Relaxed structures from a DFT study of N on O's site next to interstitial Cu in SiO2 (P3221)

They can include metastable forms and reference structures, such as a clean host or a free molecule. Learned potentials proposed many of the starting structures, and made any amorphous part.

A periodic cell (CuNO95Si48, charge +2, net moment 2 μB), relaxed in HSE06:
145
Lattice="-12.4556 4.3147 0 -2.4911 -12.9442 0 7.4733 4.3147 10.9336" pbc="T T T"
Si -6.196 -10.689 0.011
Si -6.149 -2.069 0.027
Si -11.129 -2.028 0.008
Si -8.627 2.245 0.034
Si -8.616 -6.446 0.086
Si -3.685 -6.369 0.065
O -12.18 -6.088 0.614
O -4.762 -10.372 0.678
O -2.222 -6.097 0.669
O -9.696 -1.798 0.684
O -4.722 -1.81 0.722
O -12.197 2.517 0.657
O -7.205 2.515 0.732
O -7.21 -6.244 0.817
O -2.281 -10.991 1
O -9.741 -6.909 1.133
O -12.205 -2.523 1.089
O -7.22 -2.536 1.142
O -2.227 -2.529 1.13
O -9.704 1.818 1.149
O -4.696 -6.818 1.228
O -4.723 1.775 1.163
Si -3.692 -10.826 1.787
Si -11.171 -6.585 1.797
Si -1.173 -6.572 1.803
Si -8.647 -2.267 1.831
Si -3.649 -2.259 1.834
Si -11.156 2.05 1.799
Si -6.148 2.055 1.857
Si -6.123 -6.606 1.952
O -1.662 -7.953 2.463
O -11.746 -7.931 2.457
O -9.167 -3.622 2.524
O -11.617 0.653 2.458
O -1.659 0.741 2.486
O -4.135 -3.614 2.557
O -6.642 0.702 2.581
O -6.541 -7.959 2.719
O -3.539 -9.712 2.934
O -11.041 -5.423 2.899
O -1.049 -5.433 2.926
O -8.521 -1.112 2.95
O -3.508 -1.091 2.942
O 1.361 -1.115 2.934
O -6.03 -5.386 3.004
O -6.01 3.226 2.956
Si -2.586 -8.606 3.615
Si -10.116 -4.319 3.629
Si -0.095 -4.322 3.593
Si -2.569 0.027 3.612
Si -10.16 4.327 3.603
Si -7.593 -8.645 3.732
Si -5.06 -4.296 3.681
Si -7.615 0.011 3.657
O -1.018 -3.175 4.247
O -3.516 -7.484 4.295
O -11.07 -3.218 4.316
O -8.58 1.106 4.338
O 1.379 1.129 4.308
O -8.553 -7.531 4.381
O -5.952 -3.163 4.415
O -3.531 1.085 4.376
O -1.652 -9.282 4.741
O 0.81 -4.998 4.742
O -1.616 -0.649 4.729
O -9.21 3.645 4.716
O -9.195 -5.009 4.759
O -4.136 -4.976 4.812
O -6.705 -0.662 4.826
O -4.294 3.551 4.928
Si 1.267 -6.378 5.435
Si -1.152 -2.045 5.371
Si -8.736 2.287 5.416
Si 1.301 2.283 5.433
Si -8.691 -6.358 5.481
Si -3.67 -6.379 5.457
Si -6.234 -2.035 5.504
Si -3.718 2.184 5.528
O -9.749 -1.815 6.126
O -7.284 2.576 6.097
O -7.257 -6.079 6.167
O -2.27 -6.129 6.198
O 0.209 -1.822 6.184
O 2.723 2.492 6.152
O -2.35 2.435 6.316
O -2.304 -2.555 6.409
O -4.867 -1.688 6.381
O -4.771 -6.888 6.52
O 0.216 1.835 6.541
O 0.228 -6.825 6.579
O -7.28 -2.523 6.622
O 2.722 -2.487 6.594
O -4.828 1.623 6.644
O -7.244 6.12 6.617
Si -6.176 -6.595 7.243
Si -3.643 -2.381 7.219
Si -6.259 2.165 7.223
Si -1.187 -6.574 7.303
Si -8.74 -2.295 7.271
Si 1.287 -2.259 7.3
Si 3.77 2.046 7.296
Si -1.151 2.074 7.327
O 3.251 -7.955 7.995
O -1.643 -7.934 8.032
O -4.105 -3.671 8.011
O 0.844 -3.632 8.012
O -6.745 0.741 7.971
O 3.297 0.672 7.997
O -4.188 4.992 7.951
O -1.519 0.677 8.089
Cu -5.094 -0.184 8.214
O -5.991 -5.462 8.38
O -1.071 -5.39 8.394
O 3.834 -5.421 8.386
N -3.471 -1.059 8.385
O 1.394 -1.095 8.408
O -6.065 3.236 8.378
O -1.031 3.221 8.438
O 3.87 3.198 8.423
Si 2.322 -8.65 9.124
Si -5.067 -4.391 9.118
Si -0.121 -4.313 9.113
Si -7.716 -0.027 9.108
Si 2.359 -0.013 9.114
Si -5.104 4.338 9.094
Si -0.082 4.318 9.149
Si -2.399 0.047 9.253
O 1.409 -7.529 9.83
O -6.009 -3.264 9.784
O -1.047 -3.175 9.797
O -3.51 1.084 9.818
O 1.439 1.084 9.845
O -6.046 5.412 9.81
O 3.911 -3.296 9.942
O -6.456 -0.739 9.907
O -1.036 5.404 9.854
O -4.123 -5.023 10.241
O 3.289 -0.756 10.208
O -4.16 3.598 10.172
O 5.777 3.614 10.225
O 0.769 -5.011 10.256
O 0.841 3.611 10.262
O -1.592 -0.696 10.39
Si -6.123 -2.077 10.858
Si 6.286 2.259 10.927

A periodic cell (CuNO95Si48, charge +1, net moment 1 μB), relaxed in HSE06:
145
Lattice="-12.4556 4.3147 0 -2.4911 -12.9442 0 7.4733 4.3147 10.9336" pbc="T T T"
Si -6.183 -10.694 0.022
Si -3.696 -6.351 0.023
Si -6.167 -2.06 0.013
Si -8.613 2.3 0.014
Si -8.638 -6.409 0.065
O -2.234 -6.101 0.64
O -4.744 -10.405 0.69
O -12.238 -6.092 0.692
O -9.717 -1.818 0.685
O -4.74 -1.807 0.713
O -12.202 2.534 0.679
O -7.197 2.549 0.738
O -7.225 -6.232 0.804
O -2.279 -11.158 1.047
O -12.219 -2.563 1.039
O -9.755 -6.878 1.124
O -7.228 -2.549 1.127
O -2.239 -2.497 1.122
O -9.695 1.851 1.119
O -4.706 -6.827 1.181
O -4.722 1.781 1.169
Si -3.681 -10.887 1.803
Si -11.177 -6.581 1.813
Si -1.173 -6.579 1.762
Si -8.657 -2.279 1.816
Si -3.667 -2.257 1.826
Si -11.137 2.061 1.795
Si -6.127 -6.606 1.915
Si -6.147 2.066 1.861
O -11.574 0.653 2.445
O -11.7 -7.942 2.494
O -1.688 -7.931 2.461
O -9.155 -3.63 2.533
O -4.134 -3.629 2.53
O -1.698 0.708 2.52
O -6.649 0.709 2.57
O -6.537 -7.965 2.68
O -3.509 -9.749 2.928
O -11.03 -5.432 2.932
O -1.019 -5.424 2.87
O -8.518 -1.114 2.926
O 1.389 -1.119 2.942
O -6.021 -5.4 2.983
O -3.553 -1.105 2.953
O -5.998 3.223 2.977
Si -2.578 -8.626 3.612
Si -10.1 -4.325 3.641
Si -0.075 -4.321 3.563
Si -7.605 -0.007 3.648
Si -2.609 -0.001 3.644
Si -10.132 4.317 3.621
Si -7.564 -8.641 3.724
Si -5.041 -4.32 3.665
O -0.991 -3.17 4.21
O -3.528 -7.551 4.341
O -11.053 -3.223 4.328
O -8.563 1.082 4.35
O 1.401 1.106 4.338
O -8.508 -7.522 4.389
O -5.923 -3.196 4.42
O -3.559 1.074 4.395
O -1.601 -9.292 4.706
O 0.814 -5.005 4.72
O -9.185 3.623 4.73
O -9.17 -5.006 4.77
O -4.101 -5.026 4.759
O -6.684 -0.696 4.794
O -1.667 -0.69 4.757
O -4.232 3.571 4.903
Si 1.287 -6.369 5.431
Si -1.193 -2.094 5.385
Si -8.735 2.257 5.431
Si 1.327 2.287 5.436
Si -8.659 -6.352 5.49
Si -3.659 -6.402 5.467
Si -6.199 -2.056 5.502
Si -3.698 2.198 5.532
O -9.73 -1.794 6.112
O -7.305 2.539 6.149
O 2.758 2.503 6.14
O -2.248 -6.157 6.19
O -7.237 -6.061 6.191
O 0.167 -1.844 6.204
O -2.321 2.418 6.309
O -2.335 -2.68 6.366
O -4.849 -1.685 6.367
O -4.759 -6.856 6.556
O 0.256 -6.806 6.587
O -7.274 -2.54 6.597
O 2.685 -2.514 6.572
O -4.824 1.682 6.639
O 0.247 1.882 6.556
O -7.218 6.115 6.618
Si -6.168 -6.581 7.281
Si -1.165 -6.57 7.306
Si -3.609 -2.363 7.277
Si -8.717 -2.27 7.26
Si 1.268 -2.263 7.302
Si -1.131 2.077 7.35
Si 3.794 2.051 7.29
Si -6.257 2.15 7.266
O -4.153 -3.74 7.904
O -1.596 -7.933 8.042
O 3.25 -7.922 7.992
O 0.846 -3.629 8.037
Cu -4.958 -0.191 7.985
O -6.672 0.714 8.013
O 3.308 0.682 7.988
O -4.191 4.988 7.951
O -1.441 0.711 8.135
O -1.062 -5.391 8.402
O 3.869 -5.391 8.356
N -3.439 -1.124 8.391
O 1.41 -1.086 8.392
O 3.895 3.205 8.415
O -6.084 3.25 8.398
O -1.038 3.283 8.408
O -6.012 -5.481 8.451
Si 2.338 -8.634 9.118
Si -5.062 -4.354 9.093
Si -0.121 -4.312 9.133
Si -7.692 -0.016 9.135
Si 2.354 0.009 9.101
Si -5.099 4.335 9.105
Si -0.078 4.347 9.141
Si -2.433 -0.027 9.169
O 1.409 -7.536 9.84
O -5.989 -3.209 9.756
O -1.052 -3.188 9.817
O 3.881 -3.213 9.834
O -3.49 1.088 9.754
O 1.434 1.123 9.805
O -6.03 5.421 9.825
O -1.008 5.466 9.828
O -6.631 -0.722 10.123
O -4.107 -4.965 10.235
O 3.269 -0.701 10.228
O -4.158 3.591 10.176
O 5.798 3.628 10.212
O 0.784 -5.017 10.264
O 0.813 3.63 10.276
O -1.571 -0.668 10.364
Si -6.161 -2.086 10.897
Si -3.654 2.241 10.894
Si 6.293 2.276 10.931

A periodic cell (CuNO95Si48), relaxed in HSE06:
145
Lattice="-12.4556 4.3147 0 -2.4911 -12.9442 0 7.4733 4.3147 10.9336" pbc="T T T"
Si -8.654 -6.387 0.014
Si -3.706 -6.335 0.01
Si -11.099 -2.041 0
Si -1.198 -2.038 0.02
Si -8.648 2.296 0.004
O -2.244 -6.104 0.64
O -4.758 -10.436 0.717
O -12.296 -6.091 0.723
O -4.759 -1.799 0.699
O -12.233 2.542 0.725
O -7.235 2.545 0.736
O -7.235 -6.215 0.753
O -9.736 -1.719 0.791
O -12.222 -2.549 1.047
O -2.298 -11.237 1.102
O -9.779 -6.838 1.08
O -7.248 -2.519 1.116
O -2.272 -2.51 1.126
O -9.724 1.821 1.105
O -4.754 1.784 1.11
O -4.715 -6.82 1.164
Si -3.699 -10.916 1.837
Si -11.19 -6.573 1.799
Si -1.179 -6.574 1.763
Si -3.703 -2.263 1.826
Si -11.147 2.06 1.813
Si -6.165 2.054 1.836
Si -6.153 -6.619 1.863
Si -8.652 -2.255 1.856
O -11.667 -7.942 2.505
O -1.699 -7.92 2.472
O -9.151 -3.631 2.528
O -4.195 -3.63 2.522
O -11.59 0.665 2.482
O -6.646 0.684 2.534
O -6.582 -7.997 2.576
O -1.72 0.695 2.578
O -3.52 -9.745 2.931
O -11.03 -5.43 2.924
O -1.029 -5.42 2.877
O -3.586 -1.109 2.946
O 1.42 -1.116 2.95
O -6.054 -5.451 2.965
O -8.479 -1.137 3.006
O -6.009 3.192 2.969
Si -2.592 -8.62 3.617
Si -10.091 -4.334 3.633
Si -5.117 -4.334 3.646
Si -0.085 -4.328 3.592
Si -10.099 4.315 3.632
Si -7.556 -8.656 3.676
Si -7.541 -0.018 3.676
Si -2.649 -0.027 3.683
O -6.094 -3.253 4.335
O -11.045 -3.241 4.331
O -1.007 -3.203 4.269
O 1.431 1.106 4.347
O -8.489 -7.534 4.357
O -3.537 -7.543 4.352
O -8.477 1.086 4.385
O -3.592 1.06 4.411
O -1.61 -9.294 4.703
O -4.162 -5.021 4.75
O 0.831 -5.026 4.722
O -9.157 3.614 4.74
O -9.161 -5.026 4.756
O -6.58 -0.698 4.782
O -1.722 -0.74 4.79
O -4.155 3.597 4.813
Si 1.303 -6.389 5.436
Si -1.188 -2.113 5.445
Si 1.331 2.291 5.439
Si -8.649 -6.376 5.468
Si -3.68 -6.38 5.465
Si -6.127 -2.096 5.458
Si -3.698 2.226 5.517
Si -8.693 2.258 5.464
O -4.666 -1.933 6.094
O -9.709 -1.839 6.115
O 2.762 2.524 6.14
O -7.237 -6.084 6.186
O -2.254 -6.126 6.169
O 0.226 -1.803 6.156
O -2.292 2.45 6.248
O -7.306 2.571 6.229
O -2.21 -2.707 6.529
O -4.755 -6.837 6.579
O 0.248 -6.818 6.575
O -7.202 -2.48 6.609
O 2.699 -2.536 6.569
O -4.825 1.815 6.613
O 0.257 1.885 6.562
O -7.222 6.087 6.583
Si -6.172 -6.574 7.297
Si -1.177 -6.567 7.284
Si -3.604 -2.352 7.281
Si -8.658 -2.26 7.258
Si 1.282 -2.253 7.284
Si -6.23 2.142 7.321
Si -1.148 2.067 7.324
Si 3.808 2.061 7.276
O -4.171 -3.74 7.919
O -1.637 -7.933 8
O 3.336 -7.922 8.004
O 0.818 -3.612 8.006
O 3.307 0.711 7.997
O -4.188 4.994 7.972
O -6.7 0.74 8.073
O -1.481 0.694 8.068
O 3.854 -5.374 8.347
Cu -5.081 -0.268 8.264
O -1.048 -5.416 8.403
N -3.472 -1.153 8.413
O 1.436 -1.086 8.386
O 3.947 3.228 8.381
O -1.056 3.266 8.401
O -6.046 -5.463 8.458
O -6.075 3.246 8.464
Si 2.382 -8.619 9.106
Si -5.09 -4.326 9.095
Si -0.12 -4.312 9.115
Si -2.478 -0.038 9.123
Si 2.353 0.025 9.103
Si -5.088 4.339 9.135
Si -0.104 4.346 9.115
Si 4.732 -4.315 9.154
O 1.437 -7.518 9.803
O -6.031 -3.195 9.772
O -1.064 -3.219 9.819
O 3.824 -3.18 9.81
O -3.378 1.143 9.824
O 1.415 1.131 9.796
O -6.023 5.438 9.839
O -1.026 5.471 9.807
O 0.819 -5.006 10.232
O 3.269 -0.664 10.243
O -4.139 3.631 10.223
O 0.806 3.644 10.246
O 5.789 3.635 10.238
O -4.16 -4.966 10.251
O -6.805 -0.724 10.266
O -1.536 -0.655 10.294
Si 1.295 -6.374 10.932
Si -6.223 -2.093 10.932
Si 1.286 2.269 10.932

A periodic cell (CuNO95Si48, charge +2, net moment 2 μB), relaxed in DD-r2SCAN (41.7% exact exchange):
145
Lattice="-12.2604 4.2471 0 -2.4521 -12.7414 0 7.3562 4.2471 10.7833" pbc="T T T"
Si -6.084 -10.498 0.002
Si -10.933 -1.982 -0.001
Si -6.038 -2.007 0.02
Si -8.476 2.237 0.025
Si -8.457 -6.331 0.086
Si -3.615 -6.235 0.07
O -4.638 -10.206 0.624
O -11.942 -5.991 0.557
O -2.136 -5.995 0.613
O -9.495 -1.767 0.639
O -11.958 2.483 0.607
O -4.597 -1.781 0.664
O -7.04 2.476 0.673
O -7.039 -6.168 0.772
O -2.199 -10.822 1.022
O -9.544 -6.811 1.149
O -11.964 -2.491 1.1
O -2.142 -2.495 1.142
O -7.055 -2.494 1.16
O -4.598 1.745 1.174
O -9.503 1.794 1.164
O -4.562 -6.706 1.26
Si -3.622 -10.674 1.761
Si -10.986 -6.505 1.762
Si -1.137 -6.488 1.767
Si -8.494 -2.254 1.804
Si -3.576 -2.25 1.8
Si -10.966 1.998 1.767
Si -6.036 1.996 1.821
Si -6.003 -6.537 1.935
O -1.66 -7.864 2.381
O -11.589 -7.844 2.378
O -9.038 -3.609 2.448
O -11.446 0.601 2.379
O -1.659 0.696 2.421
O -4.097 -3.602 2.476
O -6.559 0.644 2.496
O -6.442 -7.893 2.656
O -3.509 -9.59 2.925
O -10.895 -5.376 2.885
O -1.049 -5.384 2.912
O -8.41 -1.137 2.947
O -3.472 -1.119 2.933
O 1.31 -1.133 2.919
O -5.943 3.129 2.946
O -5.96 -5.349 3.007
Si -0.11 -4.253 3.534
Si -10.036 4.265 3.543
Si -2.571 -8.461 3.557
Si -9.981 -4.254 3.572
Si -5.01 -4.228 3.627
Si -7.518 0.01 3.602
Si -2.557 0.023 3.563
Si -7.497 -8.523 3.684
O -1.013 -3.083 4.139
O -3.484 -7.316 4.192
O -10.92 -3.132 4.214
O -8.468 1.129 4.235
O 1.326 1.161 4.2
O -8.435 -7.379 4.278
O -5.897 -3.077 4.307
O -3.514 1.092 4.287
O -1.645 -9.085 4.702
O -9.072 -4.895 4.723
O 0.783 -4.879 4.704
O -1.614 -0.603 4.7
O -9.103 3.631 4.681
O -4.089 -4.846 4.781
O -6.612 -0.606 4.789
O -4.261 3.516 4.905
Si -1.108 -1.994 5.291
Si -8.589 2.279 5.331
Si 1.295 2.278 5.347
Si 1.267 -6.257 5.353
Si -8.538 -6.24 5.399
Si -3.593 -6.247 5.376
Si -6.111 -1.977 5.423
Si -3.661 2.155 5.461
O -7.095 -5.985 6.042
O -9.54 -1.791 5.992
O 0.275 -1.786 6.045
O 2.732 2.455 6.016
O -7.126 2.558 5.955
O -2.175 -6.025 6.063
O -4.724 -1.663 6.24
O -2.276 2.387 6.197
O -2.195 -2.536 6.359
O -4.641 -6.773 6.467
O 0.281 -6.717 6.523
O 2.739 -2.45 6.54
O 0.265 1.815 6.482
O -7.106 -2.459 6.577
O -4.728 1.58 6.595
O -7.083 6.017 6.554
Si -6.063 -6.517 7.14
Si -3.556 -2.38 7.112
Si -6.168 2.125 7.114
Si -1.15 -6.493 7.195
Si -8.585 -2.276 7.165
Si 1.289 -2.244 7.194
Si -1.115 2.013 7.228
Si 3.726 1.994 7.185
O 3.19 -7.871 7.842
O -4.066 -3.671 7.846
O 3.224 0.625 7.847
O -6.687 0.712 7.82
O -4.138 4.864 7.794
O -1.642 -7.852 7.872
O 0.808 -3.614 7.857
O -1.499 0.614 7.941
Cu -5.046 -0.183 8.117
O -5.928 -5.427 8.308
O 3.735 -5.369 8.301
O -1.076 -5.348 8.314
N -3.423 -1.095 8.31
O 1.356 -1.119 8.328
O 3.789 3.114 8.328
O -6.005 3.158 8.29
O -1.036 3.125 8.362
Si 2.265 -8.511 8.989
Si -5.013 -4.325 8.983
Si 4.62 -4.261 8.976
Si -0.143 -4.244 8.983
Si 2.296 -0.005 8.987
Si -5.046 4.27 8.961
Si -0.106 4.253 9.017
Si -2.358 0.034 9.129
O 1.365 -7.367 9.645
O -5.934 -3.169 9.597
O -1.052 -3.086 9.624
O -3.458 1.091 9.646
O -5.967 5.374 9.631
O 1.385 1.119 9.66
O -1.046 5.366 9.669
O 3.805 -3.195 9.773
O -6.375 -0.684 9.781
O -4.08 -4.896 10.133
O 0.739 -4.888 10.147
O 3.211 -0.685 10.117
O -4.114 3.573 10.057
O 5.664 3.602 10.117
O 0.809 3.608 10.158
O -1.56 -0.645 10.295
Si -6.017 -2.021 10.699
Si 6.204 2.249 10.771

A periodic cell (CuNO95Si48, charge +1, net moment 1 μB), relaxed in DD-r2SCAN (41.7% exact exchange):
145
Lattice="-12.2604 4.2471 0 -2.4521 -12.7414 0 7.3562 4.2471 10.7833" pbc="T T T"
Si -6.089 -10.504 0.021
Si -3.631 -6.228 0.03
Si -6.062 -2.006 0.011
Si -8.47 2.286 0.01
Si -8.489 -6.287 0.071
O -4.639 -10.231 0.637
O -12.001 -5.996 0.644
O -2.155 -6.002 0.588
O -9.523 -1.798 0.626
O -11.975 2.498 0.624
O -4.622 -1.777 0.662
O -7.042 2.505 0.69
O -7.06 -6.144 0.755
O -2.21 -10.953 1.05
O -11.985 -2.533 1.056
O -7.072 -2.509 1.149
O -2.163 -2.471 1.136
O -9.507 1.829 1.138
O -9.557 -6.778 1.154
O -4.581 -6.714 1.216
O -4.608 1.749 1.193
Si -1.145 -6.5 1.732
Si -3.623 -10.725 1.771
Si -10.994 -6.503 1.788
Si -8.517 -2.269 1.785
Si -3.6 -2.249 1.797
Si -10.961 2.012 1.763
Si -6.047 2.007 1.838
Si -6.019 -6.53 1.898
O -11.548 -7.86 2.421
O -1.691 -7.852 2.378
O -11.423 0.607 2.37
O -1.697 0.664 2.438
O -9.043 -3.616 2.461
O -4.102 -3.616 2.455
O -6.576 0.653 2.5
O -6.458 -7.89 2.615
O -3.493 -9.626 2.923
O -10.892 -5.388 2.929
O -1.032 -5.381 2.863
O -8.427 -1.136 2.915
O -3.517 -1.131 2.942
O 1.322 -1.132 2.926
O -5.961 -5.357 2.987
O -5.943 3.13 2.974
Si -0.107 -4.251 3.507
Si -2.575 -8.481 3.555
Si -9.978 -4.258 3.591
Si -5.001 -4.247 3.615
Si -7.531 -0.008 3.596
Si -2.594 0.001 3.585
Si -10.022 4.256 3.564
Si -7.478 -8.513 3.679
O -1.011 -3.082 4.105
O -3.506 -7.372 4.227
O -10.917 -3.134 4.231
O -8.479 1.108 4.24
O 1.335 1.145 4.224
O -8.403 -7.369 4.295
O -5.873 -3.096 4.31
O -3.536 1.09 4.293
O -1.616 -9.092 4.68
O -9.057 -4.887 4.742
O -4.072 -4.891 4.739
O 0.77 -4.881 4.687
O -1.658 -0.635 4.717
O -9.103 3.609 4.705
O -6.63 -0.642 4.772
O -4.199 3.543 4.877
Si -1.164 -2.038 5.301
Si -8.607 2.246 5.348
Si -3.598 -6.27 5.386
Si -8.52 -6.231 5.416
Si 1.266 -6.244 5.354
Si -6.105 -1.999 5.43
Si 1.307 2.282 5.354
Si -3.643 2.171 5.459
O -9.545 -1.762 5.989
O -7.156 2.513 5.997
O 2.753 2.464 6.007
O -2.172 -6.053 6.06
O -7.086 -5.965 6.073
O 0.219 -1.817 6.064
O -2.254 2.365 6.191
O -2.257 -2.633 6.309
O -4.754 -1.647 6.263
O -4.643 -6.758 6.496
O 0.288 -6.696 6.534
O -7.132 -2.504 6.545
O 2.693 -2.482 6.528
O 0.287 1.853 6.503
O -4.729 1.639 6.577
O -7.072 6.018 6.563
Si -6.169 2.107 7.144
Si -6.063 -6.506 7.178
Si -1.146 -6.488 7.204
Si -8.587 -2.261 7.157
Si -3.548 -2.344 7.184
Si 1.254 -2.255 7.198
Si 3.733 1.995 7.183
Si -1.105 2.009 7.254
O -4.123 -3.726 7.745
O 3.155 -7.845 7.839
O 3.22 0.627 7.835
O -4.152 4.863 7.8
O -1.611 -7.852 7.886
O 0.795 -3.619 7.884
O -6.619 0.678 7.855
Cu -4.927 -0.216 7.952
O -1.429 0.639 7.995
O 3.762 -5.352 8.28
O -1.087 -5.348 8.327
N -3.409 -1.162 8.334
O 1.353 -1.115 8.315
O 3.788 3.112 8.331
O -6.033 3.168 8.3
O -1.054 3.179 8.338
O -5.943 -5.444 8.371
Si 2.254 -8.502 8.99
Si -5.007 -4.293 8.957
Si -0.16 -4.243 9.007
Si -7.617 -0.014 9
Si 2.282 0.005 8.974
Si -5.055 4.264 8.969
Si -0.111 4.274 9.015
Si -2.412 -0.051 9.052
O -5.923 -3.135 9.583
O -1.065 -3.091 9.646
O -3.468 1.086 9.578
O 1.38 1.141 9.634
O -5.966 5.375 9.644
O 1.344 -7.379 9.667
O 3.783 -3.141 9.688
O -1.026 5.412 9.658
O -6.506 -0.675 9.955
O -4.059 -4.847 10.117
O 3.192 -0.654 10.119
O -4.127 3.558 10.059
O 5.666 3.609 10.105
O 0.734 -4.897 10.162
O 0.778 3.615 10.169
O -1.558 -0.608 10.28
Si -6.046 -2.032 10.731
Si -3.589 2.213 10.732
Si 6.197 2.26 10.773

A periodic cell (CuNO95Si48), relaxed in DD-r2SCAN (41.7% exact exchange):
145
Lattice="-12.2604 4.2471 0 -2.4521 -12.7414 0 7.3562 4.2471 10.7833" pbc="T T T"
Si -6.074 -10.5 0.003
Si -8.505 -6.261 0.02
Si -3.645 -6.212 0.021
Si -6.078 -1.989 0.001
Si -1.171 -1.982 0.019
Si -8.499 2.287 0.002
O -2.169 -6.005 0.592
O -4.641 -10.267 0.671
O -7.073 -6.118 0.712
O -12.063 -5.987 0.676
O -4.637 -1.767 0.653
O -9.536 -1.701 0.732
O -11.997 2.504 0.674
O -7.071 2.509 0.684
O -2.222 -11.054 1.118
O -9.582 -6.735 1.106
O -11.989 -2.521 1.057
O -7.085 -2.484 1.141
O -2.193 -2.475 1.149
O -4.633 1.75 1.141
O -9.524 1.802 1.128
O -4.595 -6.702 1.206
Si -1.15 -6.497 1.731
Si -3.633 -10.765 1.814
Si -11.008 -6.492 1.773
Si -3.635 -2.252 1.802
Si -8.507 -2.246 1.828
Si -10.961 2.007 1.786
Si -6.06 1.999 1.812
Si -6.047 -6.537 1.852
O -11.517 -7.859 2.429
O -1.698 -7.841 2.393
O -11.427 0.611 2.404
O -6.501 -7.914 2.519
O -9.033 -3.616 2.458
O -4.159 -3.616 2.45
O -6.574 0.634 2.464
O -1.72 0.643 2.504
O -3.493 -9.631 2.934
O -10.887 -5.388 2.925
O -1.034 -5.38 2.868
O -3.557 -1.136 2.946
O 1.362 -1.137 2.945
O -5.996 -5.401 2.975
O -8.379 -1.16 2.997
O -5.948 3.104 2.966
Si -0.109 -4.262 3.535
Si -7.472 -8.524 3.635
Si -2.579 -8.482 3.564
Si -9.964 -4.266 3.586
Si -5.068 -4.264 3.602
Si -7.46 -0.018 3.625
Si -2.635 -0.029 3.636
Si -9.98 4.25 3.579
O -10.903 -3.149 4.234
O -1.016 -3.112 4.158
O 1.374 1.135 4.244
O -8.388 -7.377 4.264
O -3.509 -7.379 4.251
O -6.022 -3.157 4.25
O -8.388 1.106 4.284
O -3.564 1.079 4.322
O -1.606 -9.097 4.675
O -9.045 -4.904 4.732
O -4.12 -4.897 4.724
O 0.792 -4.902 4.693
O -9.051 3.602 4.711
O -1.713 -0.69 4.761
O -6.509 -0.643 4.754
O -4.131 3.573 4.799
Si -8.505 -6.251 5.397
Si -3.611 -6.255 5.391
Si 1.291 -6.264 5.361
Si -1.156 -2.064 5.361
Si -6.023 -2.034 5.39
Si -8.551 2.25 5.384
Si 1.322 2.283 5.361
Si -3.639 2.205 5.453
O -2.174 -6.026 6.049
O -4.558 -1.886 5.99
O -9.515 -1.806 5.992
O 0.27 -1.785 6.032
O 2.766 2.484 6.015
O -7.079 -5.984 6.067
O -2.217 2.411 6.132
O -7.139 2.54 6.08
O -4.636 -6.736 6.524
O 0.289 -6.709 6.524
O -2.134 -2.68 6.455
O 2.711 -2.487 6.529
O 0.302 1.862 6.51
O -7.064 5.992 6.536
O -7.05 -2.433 6.563
O -4.712 1.766 6.574
Si -6.064 -6.494 7.197
Si -1.148 -6.484 7.187
Si -3.531 -2.345 7.18
Si -8.52 -2.245 7.16
Si 1.274 -2.241 7.187
Si -1.115 2.011 7.227
Si 3.756 2.004 7.177
Si -6.136 2.091 7.217
O -4.133 -3.726 7.767
O 3.228 0.654 7.848
O -4.147 4.877 7.827
O -1.636 -7.848 7.857
O 3.252 -7.843 7.853
O 0.789 -3.602 7.861
O -1.467 0.632 7.921
O -6.652 0.705 7.926
Cu -5.04 -0.31 8.161
O -1.061 -5.366 8.327
O 3.747 -5.332 8.274
N -3.427 -1.191 8.342
O 1.376 -1.106 8.311
O 3.849 3.135 8.307
O -1.063 3.172 8.33
O -5.975 -5.416 8.377
O -6.018 3.167 8.374
Si 2.31 -8.484 8.981
Si -5.035 -4.258 8.966
Si -0.145 -4.241 8.993
Si 4.61 -4.241 9.031
Si -2.455 -0.046 8.999
Si 2.283 0.024 8.978
Si -5.042 4.273 9.006
Si -0.129 4.28 8.994
O 1.383 -7.359 9.633
O -5.965 -3.112 9.603
O -1.065 -3.118 9.646
O -3.355 1.158 9.63
O 1.366 1.158 9.624
O -1.039 5.424 9.637
O 3.716 -3.102 9.666
O -5.96 5.394 9.664
O 0.775 -4.887 10.136
O -4.111 -4.843 10.138
O -6.712 -0.675 10.137
O 3.188 -0.614 10.14
O -4.104 3.609 10.113
O 0.772 3.632 10.148
O 5.669 3.621 10.136
O -1.533 -0.594 10.203
Si -6.116 -2.036 10.776
Si -3.559 2.253 10.769
